Relaxed surfaces of Ga3Fe7 (R-3m)

Miller indices refer to the conventional cell with roughly a = 4.1 Å, c = 25.3 Å. A slab's termination, or an adsorbate's site, needn't be the most stable one. Unless it was free, the lattice is the bulk crystal's, which may come from another functional.

A (11-20) slab with CO2H added as an adsorbate (1 C, 35 Fe, 15 Ga, 1 H and 2 O atoms, net moment 91.9 μB), relaxed in r2SCAN with the first 30 atoms held:
54
Lattice="7.1196 0 0 2.3732 8.4228 0 0 0 22.3609" pbc="T T F"
Ga 2.558 3.231 5.479
Ga 6.935 5.192 5.479
Ga 0 0 5.682
Fe 2.396 0.792 5.842
Fe 7.262 2.656 5.845
Fe 2.231 5.766 5.845
Fe 7.097 7.631 5.842
Fe 4.777 1.664 5.955
Fe 4.716 6.759 5.955
Fe 4.746 4.211 6.115
Fe 1.187 4.211 7.622
Fe 3.559 2.606 7.84
Fe 5.934 5.817 7.84
Ga 3.56 0 7.917
Fe 5.956 0.752 7.855
Fe 1.206 1.679 7.899
Ga 5.995 3.189 7.947
Ga 3.497 5.234 7.947
Fe 8.287 6.744 7.899
Fe 3.536 7.67 7.855
Ga 0 0 9.93
Fe 2.379 0.829 9.93
Fe 4.771 1.669 9.93
Fe 7.161 2.516 9.93
Ga 2.344 3.307 9.93
Fe 4.746 4.211 9.93
Ga 7.148 5.116 9.93
Fe 2.331 5.907 9.93
Fe 4.721 6.754 9.93
Fe 7.113 7.594 9.93
Ga 5.846 3.071 11.936
Ga 3.432 5.033 11.942
Fe 8.241 6.613 11.872
Fe 5.806 0.634 11.987
Fe 1.064 1.563 11.955
Fe 8.152 4.115 12.042
Ga 5.795 8.238 11.965
Fe 3.426 2.4 12.062
Fe 5.888 5.643 12.078
Fe 3.436 7.489 12.051
Fe 4.523 1.22 13.946
Fe 4.43 3.794 13.882
Fe 1.954 5.495 13.907
Fe 6.907 7.08 13.918
Fe 1.965 0.554 14.045
Fe 6.877 2.122 14.013
Fe 4.399 6.327 14.037
Ga 9.131 8.019 14.107
Ga 2.119 2.987 14.248
Ga 6.711 4.658 14.395
C 6.024 7.691 15.517
O 4.717 7.718 15.579
H 7.532 7.809 16.62
O 6.571 7.868 16.724

A (11-20) slab with CO2H added as an adsorbate (1 C, 35 Fe, 15 Ga, 1 H and 2 O atoms, net moment 92.2 μB), relaxed in r2SCAN with the first 30 atoms held:
54
Lattice="7.1196 0 0 2.3732 8.4228 0 0 0 22.3609" pbc="T T F"
Ga 2.558 3.231 5.479
Ga 6.935 5.192 5.479
Ga 0 0 5.682
Fe 2.396 0.792 5.842
Fe 7.262 2.656 5.845
Fe 2.231 5.766 5.845
Fe 7.097 7.631 5.842
Fe 4.777 1.664 5.955
Fe 4.716 6.759 5.955
Fe 4.746 4.211 6.115
Fe 1.187 4.211 7.622
Fe 3.559 2.606 7.84
Fe 5.934 5.817 7.84
Ga 3.56 0 7.917
Fe 5.956 0.752 7.855
Fe 1.206 1.679 7.899
Ga 5.995 3.189 7.947
Ga 3.497 5.234 7.947
Fe 8.287 6.744 7.899
Fe 3.536 7.67 7.855
Ga 0 0 9.93
Fe 2.379 0.829 9.93
Fe 4.771 1.669 9.93
Fe 7.161 2.516 9.93
Ga 2.344 3.307 9.93
Fe 4.746 4.211 9.93
Ga 7.148 5.116 9.93
Fe 2.331 5.907 9.93
Fe 4.721 6.754 9.93
Fe 7.113 7.594 9.93
Fe 1.149 1.62 11.947
Ga 5.924 3.148 11.908
Ga 3.495 5.168 11.934
Fe 8.314 6.726 11.878
Fe 5.877 0.728 11.955
Fe 3.52 7.601 12.001
Ga 5.874 8.369 11.982
Fe 3.497 2.545 12.063
Fe 8.24 4.177 12.154
Fe 5.964 5.765 12.157
Fe 4.702 4.108 13.816
Fe 4.7 1.496 13.922
Fe 2.113 5.773 13.945
Fe 7.145 7.375 13.948
Fe 7.172 2.514 13.987
Fe 4.509 6.65 14.007
Fe 2.204 0.839 14.069
Ga 9.371 8.374 14.077
Ga 2.45 3.267 14.366
Ga 6.91 4.995 14.504
C 6.271 8.209 15.475
O 4.985 7.946 15.555
H 5.333 0.36 16.548
O 4.379 0.232 16.647

A (11-20) slab (35 Fe and 15 Ga atoms, net moment 92.3 μB), relaxed in r2SCAN with the first 30 atoms held:
50
Lattice="7.1196 0 0 2.3732 8.4228 0 0 0 22.3609" pbc="T T F"
Ga 2.558 3.231 5.479
Ga 6.935 5.192 5.479
Ga 0 0 5.682
Fe 2.396 0.792 5.842
Fe 7.262 2.656 5.845
Fe 2.231 5.766 5.845
Fe 7.097 7.631 5.842
Fe 4.777 1.664 5.955
Fe 4.716 6.759 5.955
Fe 4.746 4.211 6.115
Fe 1.187 4.211 7.622
Fe 3.559 2.606 7.84
Fe 5.934 5.817 7.84
Ga 3.56 0 7.917
Fe 5.956 0.752 7.855
Fe 1.206 1.679 7.899
Ga 5.995 3.189 7.947
Ga 3.497 5.234 7.947
Fe 8.287 6.744 7.899
Fe 3.536 7.67 7.855
Ga 0 0 9.93
Fe 2.379 0.829 9.93
Fe 4.771 1.669 9.93
Fe 7.161 2.516 9.93
Ga 2.344 3.307 9.93
Fe 4.746 4.211 9.93
Ga 7.148 5.116 9.93
Fe 2.331 5.907 9.93
Fe 4.721 6.754 9.93
Fe 7.113 7.594 9.93
Fe 1.124 1.638 11.903
Ga 5.885 3.113 11.946
Ga 3.426 5.07 11.933
Fe 8.247 6.631 11.903
Ga 5.87 8.293 11.917
Fe 3.478 2.438 12.043
Fe 5.901 0.661 12.084
Fe 8.186 4.155 12.067
Fe 5.864 5.69 12.064
Fe 3.471 7.539 12.062
Fe 2.039 0.421 13.884
Fe 4.395 3.821 13.868
Fe 6.827 7.084 13.885
Fe 4.452 1.247 13.986
Fe 6.87 2.02 13.99
Fe 1.987 5.419 13.973
Fe 4.409 6.324 14.043
Ga 2.125 2.867 14.246
Ga 6.716 4.606 14.349
Ga 9.18 7.921 14.252

A (11-20) slab with CO2H added as an adsorbate (1 C, 35 Fe, 15 Ga, 1 H and 2 O atoms, net moment 92.6 μB), relaxed in r2SCAN with the first 30 atoms held:
54
Lattice="7.1196 0 0 2.3732 8.4228 0 0 0 22.3609" pbc="T T F"
Ga 2.558 3.231 5.479
Ga 6.935 5.192 5.479
Ga 0 0 5.682
Fe 2.396 0.792 5.842
Fe 7.262 2.656 5.845
Fe 2.231 5.766 5.845
Fe 7.097 7.631 5.842
Fe 4.777 1.664 5.955
Fe 4.716 6.759 5.955
Fe 4.746 4.211 6.115
Fe 1.187 4.211 7.622
Fe 3.559 2.606 7.84
Fe 5.934 5.817 7.84
Ga 3.56 0 7.917
Fe 5.956 0.752 7.855
Fe 1.206 1.679 7.899
Ga 5.995 3.189 7.947
Ga 3.497 5.234 7.947
Fe 8.287 6.744 7.899
Fe 3.536 7.67 7.855
Ga 0 0 9.93
Fe 2.379 0.829 9.93
Fe 4.771 1.669 9.93
Fe 7.161 2.516 9.93
Ga 2.344 3.307 9.93
Fe 4.746 4.211 9.93
Ga 7.148 5.116 9.93
Fe 2.331 5.907 9.93
Fe 4.721 6.754 9.93
Fe 7.113 7.594 9.93
Fe 1.226 1.781 11.857
Ga 6.06 3.375 11.929
Ga 3.629 5.319 11.928
Fe 8.382 6.806 11.905
Ga 3.654 0.147 11.972
Fe 1.335 4.263 12.044
Fe 6.018 0.905 12.068
Fe 3.617 2.772 12.067
Fe 6.032 6.008 12.101
Fe 3.646 7.755 12.07
Fe 2.557 1.488 13.813
Fe 7.501 2.953 13.918
Fe 5.084 4.595 13.888
Fe 2.636 6.411 13.941
Fe 7.561 7.896 13.972
Fe 5.075 2.106 14.083
Fe 5.049 7.177 14.103
Ga 0.354 0.486 14.159
Ga 7.418 5.452 14.239
Ga 2.752 3.885 14.398
O 4.795 0.609 15.693
O 5.305 7.843 16.015
C 3.81 0.211 16.403
H 3.757 0.595 17.429

A (11-20) slab with CO2H added as an adsorbate (1 C, 35 Fe, 15 Ga, 1 H and 2 O atoms, net moment 92.8 μB), relaxed in r2SCAN with the first 30 atoms held:
54
Lattice="7.1196 0 0 2.3732 8.4228 0 0 0 22.3609" pbc="T T F"
Ga 2.558 3.231 5.479
Ga 6.935 5.192 5.479
Ga 0 0 5.682
Fe 2.396 0.792 5.842
Fe 7.262 2.656 5.845
Fe 2.231 5.766 5.845
Fe 7.097 7.631 5.842
Fe 4.777 1.664 5.955
Fe 4.716 6.759 5.955
Fe 4.746 4.211 6.115
Fe 1.187 4.211 7.622
Fe 3.559 2.606 7.84
Fe 5.934 5.817 7.84
Ga 3.56 0 7.917
Fe 5.956 0.752 7.855
Fe 1.206 1.679 7.899
Ga 5.995 3.189 7.947
Ga 3.497 5.234 7.947
Fe 8.287 6.744 7.899
Fe 3.536 7.67 7.855
Ga 0 0 9.93
Fe 2.379 0.829 9.93
Fe 4.771 1.669 9.93
Fe 7.161 2.516 9.93
Ga 2.344 3.307 9.93
Fe 4.746 4.211 9.93
Ga 7.148 5.116 9.93
Fe 2.331 5.907 9.93
Fe 4.721 6.754 9.93
Fe 7.113 7.594 9.93
Ga 5.975 3.215 11.897
Ga 3.516 5.207 11.897
Fe 5.925 0.778 11.96
Fe 1.204 1.661 11.977
Fe 3.556 2.58 11.985
Fe 5.936 5.842 11.984
Fe 8.287 6.76 11.977
Fe 3.567 7.643 11.96
Ga 3.559 -0.001 12.059
Fe 1.187 4.21 12.141
Fe 4.745 4.211 13.777
Fe 4.691 6.73 13.85
Fe 4.801 1.692 13.85
Ga 0 -0.001 14.008
Fe 7.217 2.633 13.967
Fe 2.274 5.788 13.967
Fe 2.353 0.81 14.266
Ga 2.511 3.262 14.258
Ga 6.98 5.16 14.254
Fe 7.141 7.612 14.264
O 2.562 0.504 16.2
O 6.933 7.911 16.199
C 5.933 8.418 16.769
H 5.933 8.417 17.866
